Relaxed crystal structures

Ba2Mn2Sb2O (P63/mmc), relaxed in r2SCAN+rVV10:
{"group": "P6_3/mmc", "cell": {"a": 4.703, "c": 19.819}, "sites": [["Ba", "2a", 0, 0, 0], ["Ba", "2b", 0, 0, 0.25], ["Mn", "4f", "1/3", "2/3", 0.1506], ["Sb", "4f", "1/3", "2/3", 0.6147], ["O", "2c", "1/3", "2/3", 0.25]]}

KMn2SbO (I4mm), relaxed in r2SCAN+rVV10:
{"group": "I4mm", "cell": {"a": 3.93, "c": 13.893}, "sites": [["K", "2a", 0, 0, 0.0658], ["Mn", "4b", 0, 0.5, 0.2854], ["Sb", "2a", 0, 0, 0.4168], ["O", "2a", 0, 0, 0.7312]]}

NaMn2SbS (I41md), relaxed in r2SCAN+rVV10:
{"group": "I4_1md", "cell": {"a": 4.172, "c": 26.342}, "sites": [["Na", "4a", 0, 0, 0.6179], ["Mn", "4a", 0, 0, 0.249], ["Mn", "4a", 0, 0, 0.7502], ["Sb", "4a", 0, 0, 0.0647], ["S", "4a", 0, 0, 0.4515]]}

NaMn2SbTe (I41md), relaxed in r2SCAN+rVV10:
{"group": "I4_1md", "cell": {"a": 4.332, "c": 28.568}, "sites": [["Na", "4a", 0, 0, 0.5998], ["Mn", "4a", 0, 0, 0.2465], ["Mn", "4a", 0, 0, 0.7468], ["Sb", "4a", 0, 0, 0.0546], ["Te", "4a", 0, 0, 0.4377]]}

NaMn2SbTe (P3m1), relaxed in r2SCAN+rVV10:
{"group": "P3m1", "cell": {"a": 4.47, "c": 7.643}, "sites": [["Na", "1a", 0, 0, 0], ["Sb", "1b", "1/3", "2/3", 0.2412], ["Mn", "1b", "1/3", "2/3", 0.5876], ["Te", "1c", "2/3", "1/3", 0.7249], ["Mn", "1c", "2/3", "1/3", 0.3609]]}

NaMn2SbTe (P4/nmm), relaxed in r2SCAN+rVV10:
{"group": "P4/nmm", "origin": 2, "cell": {"a": 4.392, "c": 13.488}, "sites": [["Mn", "4f", 0.75, 0.25, 0.2223], ["Sb", "2c", 0.25, 0.25, 0.346], ["Na", "2c", 0.25, 0.25, 0.583], ["Te", "2c", 0.25, 0.25, 0.8972]]}

NaMn2SbTe (P1), relaxed in r2SCAN+rVV10:
{"group": "P1", "cell": {"a": 6.124, "b": 6.175, "c": 7.427, "alpha": 102.07, "beta": 101.72, "gamma": 90.31}, "sites": [["Mn", "1a", 0.25, 0.25, 0], ["Mn", "1a", 0.7536, 0.7758, 0.0035], ["Mn", "1a", 0.2526, 0.7772, 0.0059], ["Mn", "1a", 0.7524, 0.2503, 0.0023], ["Sb", "1a", 0.0624, 0.0775, 0.2481], ["Te", "1a", 0.56, 0.5696, 0.2341], ["Sb", "1a", 0.4441, 0.9515, 0.7676], ["Te", "1a", 0.9465, 0.4589, 0.779], ["Na", "1a", 0.6072, 0.1199, 0.4355], ["Na", "1a", 0.1108, 0.6246, 0.4336]]}

KMn2SbTe (I4mm), relaxed in r2SCAN+rVV10:
{"group": "I4mm", "cell": {"a": 4.366, "c": 14.947}, "sites": [["K", "2a", 0, 0, 0.9803], ["Mn", "4b", 0, 0.5, 0.2408], ["Sb", "2a", 0, 0, 0.3482], ["Te", "2a", 0, 0, 0.6269]]}
